Relaxed surfaces of La2Ir3Al9 (Cmcm)

Miller indices refer to the conventional cell with roughly a = 13.2 Å, b = 7.7 Å, c = 9.6 Å. A slab's termination, or an adsorbate's site, needn't be the most stable one. Unless it was free, the lattice is the bulk crystal's, which may come from another functional.

A (100) slab (36 Al, 12 Ir and 8 La atoms), relaxed in r2SCAN:
56
Lattice="7.7043 0 0 0 9.6382 0 0 0 26.7104" pbc="T T F"
La 5.254 2.41 7.635
La 2.451 7.229 7.635
Al 2.481 0.762 7.944
Al 2.481 4.058 7.944
Al 5.223 5.581 7.944
Al 5.223 8.877 7.944
Ir 0 0 8.018
Ir 0 4.819 8.018
Al 0.422 2.41 8.711
Al 7.283 7.229 8.711
Al 2.904 2.41 10.039
Al 4.8 7.229 10.039
Ir 3.852 0 10.077
Al 6.413 0.449 10.076
Al 6.413 4.37 10.076
Ir 3.852 4.819 10.077
Al 1.291 5.268 10.076
Al 1.291 9.189 10.076
Al 0.48 2.41 11.452
Al 7.224 7.229 11.452
Al 2.55 0.692 12.241
La 5.151 2.41 12.185
Al 2.55 4.127 12.241
Al 5.154 5.511 12.241
La 2.553 7.229 12.185
Al 5.154 8.946 12.241
Ir 0 0 12.306
Ir 0 4.819 12.306
Ir 3.852 0 14.404
Ir 3.852 4.819 14.404
Al 6.402 0.692 14.47
La 1.299 2.41 14.525
Al 6.402 4.127 14.47
Al 1.302 5.511 14.47
La 6.406 7.229 14.525
Al 1.302 8.946 14.47
Al 4.333 2.41 15.258
Al 3.372 7.229 15.258
Ir 0 0 16.633
Al 2.561 0.449 16.635
Al 2.561 4.37 16.635
Ir 0 4.819 16.633
Al 5.143 5.268 16.635
Al 5.143 9.189 16.635
Al 6.756 2.41 16.672
Al 0.948 7.229 16.672
Al 4.274 2.41 17.999
Al 3.431 7.229 17.999
Ir 3.852 0 18.692
Ir 3.852 4.819 18.692
Al 6.333 0.762 18.767
Al 6.333 4.058 18.767
Al 1.371 5.581 18.767
Al 1.371 8.877 18.767
La 1.401 2.41 19.075
La 6.303 7.229 19.075

A (110) slab (36 Al, 12 Ir and 8 La atoms), relaxed in r2SCAN with the first 20 atoms held:
56
Lattice="7.6245 0 0 0 9.6382 0 0 0 27.6348" pbc="T T F"
Al 3.374 2.41 11.393
La 1.402 7.229 12.245
Ir 3.892 0 12.28
Al 1.35 0.694 12.253
La 6.383 2.41 12.314
Al 1.35 4.125 12.253
Ir 3.892 4.819 12.28
Al 6.435 5.513 12.307
Al 6.435 8.944 12.307
Al 4.411 7.229 13.166
Ir 0.152 0 14.47
Al 5.196 0.381 14.506
La 2.703 2.41 14.469
Al 5.196 4.439 14.506
Ir 0.152 4.819 14.47
Al 2.672 5.513 14.51
Al 6.775 7.229 14.534
Al 2.672 8.944 14.51
Al 7.23 2.41 15.312
Al 4.447 7.229 15.897
La 6.391 2.41 7.561
Al 2.922 7.229 7.651
Al 1.338 0.061 7.797
Al 1.338 4.758 7.797
Al 6.358 5.598 7.853
Al 6.358 8.859 7.853
Ir 3.882 4.859 7.997
Ir 3.882 9.599 7.997
Al 3.249 2.41 8.449
Al 0.441 7.229 9.167
Al 5.198 0.756 10.011
Al 0.939 2.41 9.973
Al 5.198 4.063 10.011
Ir 0.029 4.837 10.124
Al 2.6 4.917 10.092
La 4.991 7.229 10.066
Al 2.6 9.54 10.092
Ir 0.029 9.62 10.124
Ir 3.884 0.012 16.705
Al 1.371 0.729 16.717
Al 4.863 2.41 16.696
Al 1.371 4.09 16.717
Ir 3.884 4.807 16.705
Al 6.448 5.298 16.672
La 1.352 7.229 16.657
Al 6.448 9.159 16.672
Al 7.298 2.41 18.135
Al 5.305 0.732 18.824
Al 5.305 4.087 18.824
Ir 0.121 4.922 18.773
Al 2.645 5.481 18.826
Al 2.645 8.976 18.826
Ir 0.121 9.535 18.773
La 5.342 7.229 19.095
La 2.579 2.41 19.196
Al 0.763 7.229 19.658
